Relaxed structures: Fm-3m NaI(100) on Pc Ag2ZnSiS4(010)

7 cells of NaI(100) on 3 of Ag2ZnSiS4(010), with [01-3] along [201]; the film is strained by +5.0% and +0.9% in the plane and −1.0% along its normal. The learned potential PET-MAD placed the film on the substrate, for up to three pairs of terminations. DFT then relaxed up to 6 Å on each side of the interface, with the rest of the substrate held and the rest of the film rigid, and the same atoms of each slab alone.

The interface (36 Ag, 42 I, 42 Na, 72 S, 18 Si and 18 Zn atoms), relaxed in r2SCAN+rVV10:
228
Lattice="-6.4669 7.8577 0 -12.7392 -7.8577 0 0 0 50.4" pbc="T T F"
S -15.449 -1.639 7.051
S -9.046 -1.639 7.051
S -9.111 6.219 7.051
S -15.165 1.838 7.375
S -8.763 1.838 7.375
S -2.361 1.838 7.375
Ag -13.211 -2.028 7.931
Ag -6.809 -2.028 7.931
Ag -6.874 5.83 7.931
S -18.124 0.064 7.978
S -11.722 0.064 7.978
S -5.319 0.064 7.978
Zn -12.985 -5.975 8.116
Zn -13.05 1.883 8.116
Zn -6.648 1.883 8.116
Si -15.968 0.031 8.191
Si -9.566 0.031 8.191
Si -3.164 0.031 8.191
Ag -15.791 -3.739 8.404
Ag -9.389 -3.739 8.404
Ag -9.454 4.118 8.404
S -11.993 -4.028 8.749
S -12.057 3.829 8.749
S -5.655 3.829 8.749
S -15.353 -0.019 10.277
Ag -12.804 -0.023 10.332
S -8.951 -0.02 10.277
Ag -6.402 -0.023 10.332
S -2.549 -0.02 10.277
Ag -6.467 7.834 10.332
Si -12.731 -3.871 10.754
Si -6.329 -3.871 10.754
S -14.862 -3.784 10.824
S -8.46 -3.784 10.824
Si -6.394 3.987 10.754
S -8.525 4.074 10.824
Zn -15.95 -1.864 11.529
Zn -9.548 -1.864 11.529
Zn -3.146 -1.864 11.529
Ag -9.653 -5.877 11.588
S -11.888 -2.1 11.579
S -5.486 -2.1 11.579
Ag -9.718 1.981 11.588
Ag -3.316 1.981 11.588
S -5.551 5.757 11.579
S -12.144 -5.686 11.724
S -12.209 2.172 11.724
S -5.807 2.172 11.724
S -15.363 -1.73 13.801
S -8.961 -1.73 13.801
S -9.026 6.128 13.801
Ag -12.88 -1.953 13.935
Ag -6.478 -1.953 13.935
Ag -6.543 5.905 13.935
Zn -12.763 -5.831 13.974
S -15.152 1.79 13.958
S -8.75 1.79 13.958
S -2.348 1.79 13.958
Zn -12.828 2.027 13.974
Zn -6.426 2.027 13.974
S -18.115 0.139 14.726
S -11.713 0.139 14.726
S -5.311 0.139 14.726
Si -15.989 0.037 14.825
Si -9.587 0.037 14.825
Si -3.185 0.037 14.825
Ag -9.57 -3.929 15.029
Ag -9.635 3.929 15.029
Ag -3.233 3.929 15.029
S -12.091 -3.986 15.201
S -12.156 3.872 15.201
S -5.754 3.872 15.201
S -15.325 -0.057 16.852
S -8.923 -0.057 16.852
S -2.521 -0.057 16.852
Ag -12.804 0 17.024
Ag -6.402 0 17.024
Ag 0 0 17.024
Si -12.756 -3.892 17.228
Si -6.354 -3.892 17.228
Si -6.419 3.966 17.228
S -14.882 -3.79 17.327
S -8.48 -3.79 17.327
S -8.545 4.068 17.327
Ag -9.647 -5.882 18.118
S -11.918 -2.139 18.095
S -5.516 -2.139 18.095
Zn -15.996 -1.902 18.079
Zn -9.594 -1.902 18.079
Zn -3.192 -1.902 18.079
Ag -9.712 1.976 18.118
Ag -3.31 1.976 18.118
S -5.581 5.719 18.095
S -12.13 -5.658 18.252
S -12.194 2.199 18.252
S -5.792 2.199 18.252
S -15.368 -1.726 20.324
S -8.961 -1.748 20.332
Ag -6.481 -1.875 20.442
Ag -6.602 5.938 20.445
S -9.091 6.082 20.361
Zn -12.748 -5.815 20.491
Ag -12.902 -1.883 20.453
S -15.135 1.8 20.51
S -8.745 1.824 20.493
S -2.339 1.773 20.469
Zn -6.411 2.04 20.511
Zn -12.806 2.075 20.513
S -18.107 0.144 21.191
S -11.677 0.171 21.204
Si -9.556 0.039 21.325
Si -3.2 0.046 21.336
S -5.327 0.17 21.335
Si -15.989 0.04 21.358
Ag -3.337 3.928 21.447
S -12.079 -3.945 21.628
Ag -9.554 -3.961 21.675
S -12.175 3.938 21.724
S -5.839 3.907 21.74
Ag -9.613 3.883 21.774
Ag -12.802 -0.2 23.44
S -15.339 -0.101 23.395
S -8.871 -0.056 23.354
S -2.507 -0.127 23.358
Ag -6.436 7.807 23.497
Si -12.765 -4.018 23.647
S -14.916 -3.979 23.72
Ag -6.311 0.053 23.748
Si -6.395 -3.937 23.769
Si -6.323 3.935 23.832
Zn -9.866 5.724 23.886
S -8.52 -3.681 23.988
Ag -10.075 1.984 24.14
S -8.492 3.95 24.155
Ag -9.711 -5.838 24.442
Zn -15.956 -2.082 24.439
Zn -9.818 -1.825 24.501
S -5.516 5.742 24.622
S -12.182 -5.719 24.705
S -12.065 -2.282 24.679
S -5.51 -2.214 24.698
S -12.44 2.08 24.685
Ag -3.279 1.859 24.78
S -5.752 2.243 24.937
Na -12.4 -4.05 27.104
I -15.197 -1.856 27.087
I -9.914 -0.779 27.077
Na -18.144 -0.45 27.345
Na -13.078 0.967 27.311
I -1.858 1.203 27.351
I -9.438 -5.442 27.492
Na -7.392 -2.798 27.484
Na -8.382 1.984 27.519
Na -4.577 2.932 27.559
Na -3.326 -1.616 27.787
I -5.923 0.027 27.794
I -11.184 3.464 27.852
I -7.061 4.764 27.858
I -12.378 -3.757 30.419
Na -9.565 -5.489 30.646
Na -15.122 -2.061 30.639
I -17.857 -0.33 30.612
I -13.245 0.602 30.582
Na -1.46 1.294 30.639
I -7.8 -2.743 30.708
Na -10.476 -1.02 30.653
I -4.132 3.049 30.707
Na -5.976 0.103 30.807
I -8.702 1.735 30.769
Na -11.441 3.473 30.825
Na -6.954 4.629 30.838
I -3.196 -1.48 30.863
I -9.575 -5.47 33.882
Na -12.333 -3.787 33.882
Na -7.769 -2.664 33.882
I -15.091 -2.103 33.882
Na -3.206 -1.542 33.882
I -10.527 -0.98 33.882
Na -17.848 -0.419 33.882
I -5.963 0.142 33.882
Na -13.285 0.704 33.882
I -1.4 1.265 33.882
Na -8.721 1.826 33.882
Na -4.158 2.949 33.882
I -11.479 3.51 33.882
I -6.915 4.632 33.882
Na -9.575 -5.47 37.04
I -12.333 -3.787 37.04
I -7.769 -2.664 37.04
Na -15.091 -2.103 37.04
I -3.206 -1.542 37.04
Na -10.527 -0.98 37.04
I -17.848 -0.419 37.04
Na -5.963 0.142 37.04
I -13.285 0.704 37.04
Na -1.4 1.265 37.04
I -8.721 1.826 37.04
I -4.158 2.949 37.04
Na -11.479 3.51 37.04
Na -6.915 4.632 37.04
I -9.573 -5.474 40.166
Na -12.316 -3.781 40.226
Na -7.752 -2.659 40.226
I -15.089 -2.107 40.166
Na -3.189 -1.536 40.226
I -10.525 -0.984 40.166
Na -17.831 -0.414 40.226
I -5.961 0.138 40.166
Na -13.268 0.709 40.226
I -1.398 1.261 40.166
Na -8.704 1.831 40.226
Na -4.14 2.954 40.226
I -11.477 3.506 40.166
I -6.913 4.628 40.166
Na -9.567 -5.474 43.241
Na -15.083 -2.106 43.241
Na -10.519 -0.984 43.241
Na -5.955 0.139 43.241
Na -1.392 1.262 43.241
Na -11.471 3.507 43.241
Na -6.907 4.629 43.241
I -12.327 -3.793 43.401
I -7.764 -2.67 43.401
I -3.2 -1.548 43.401
I -17.843 -0.425 43.401
I -13.279 0.698 43.401
I -8.715 1.82 43.401
I -4.152 2.943 43.401

The strained slab of Fm-3m NaI(100) alone (42 I and 42 Na atoms), relaxed in r2SCAN+rVV10:
84
Lattice="-6.4669 7.8577 0 -12.7392 -7.8577 0 0 0 30.24" pbc="T T F"
I -9.583 -5.476 7.18
I -15.099 -2.109 7.18
I -10.535 -0.986 7.18
I -5.971 0.136 7.18
I -1.408 1.259 7.18
I -11.487 3.504 7.18
I -6.923 4.627 7.18
Na -12.34 -3.793 7.34
Na -7.776 -2.67 7.34
Na -3.213 -1.548 7.34
Na -17.855 -0.425 7.34
Na -13.291 0.697 7.34
Na -8.728 1.82 7.34
Na -4.164 2.942 7.34
Na -9.584 -5.475 10.357
I -12.343 -3.789 10.416
I -7.78 -2.666 10.416
Na -15.1 -2.107 10.357
I -3.216 -1.544 10.416
Na -10.536 -0.985 10.357
I -17.859 -0.421 10.416
Na -5.972 0.138 10.357
I -13.295 0.701 10.416
Na -1.409 1.26 10.357
I -8.732 1.824 10.416
I -4.168 2.946 10.416
Na -11.488 3.505 10.357
Na -6.924 4.628 10.357
I -9.588 -5.47 13.541
Na -12.346 -3.786 13.541
Na -7.782 -2.663 13.541
I -15.104 -2.102 13.541
Na -3.219 -1.541 13.541
I -10.54 -0.98 13.541
Na -17.861 -0.418 13.541
I -5.976 0.143 13.541
Na -13.298 0.704 13.541
I -1.413 1.265 13.541
Na -8.734 1.827 13.541
Na -4.17 2.949 13.541
I -11.492 3.51 13.541
I -6.928 4.633 13.541
Na -9.588 -5.47 16.699
I -12.346 -3.786 16.699
I -7.782 -2.663 16.699
Na -15.104 -2.102 16.699
I -3.219 -1.541 16.699
Na -10.54 -0.98 16.699
I -17.861 -0.418 16.699
Na -5.976 0.143 16.699
I -13.298 0.704 16.699
Na -1.413 1.265 16.699
I -8.734 1.827 16.699
I -4.17 2.949 16.699
Na -11.492 3.51 16.699
Na -6.928 4.633 16.699
I -9.586 -5.474 19.825
I -15.101 -2.106 19.825
I -10.538 -0.984 19.825
I -5.974 0.139 19.825
I -1.411 1.261 19.825
I -11.49 3.506 19.825
I -6.926 4.629 19.825
Na -12.329 -3.781 19.885
Na -7.765 -2.658 19.885
Na -3.201 -1.536 19.885
Na -17.844 -0.413 19.885
Na -13.28 0.709 19.885
Na -8.717 1.832 19.885
Na -4.153 2.954 19.885
Na -9.58 -5.473 22.9
Na -15.095 -2.106 22.9
Na -10.532 -0.983 22.9
Na -5.968 0.139 22.9
Na -1.404 1.262 22.9
Na -11.483 3.507 22.9
Na -6.92 4.63 22.9
I -12.34 -3.792 23.06
I -7.777 -2.669 23.06
I -3.213 -1.547 23.06
I -17.856 -0.424 23.06
I -13.292 0.698 23.06
I -8.728 1.821 23.06
I -4.165 2.943 23.06
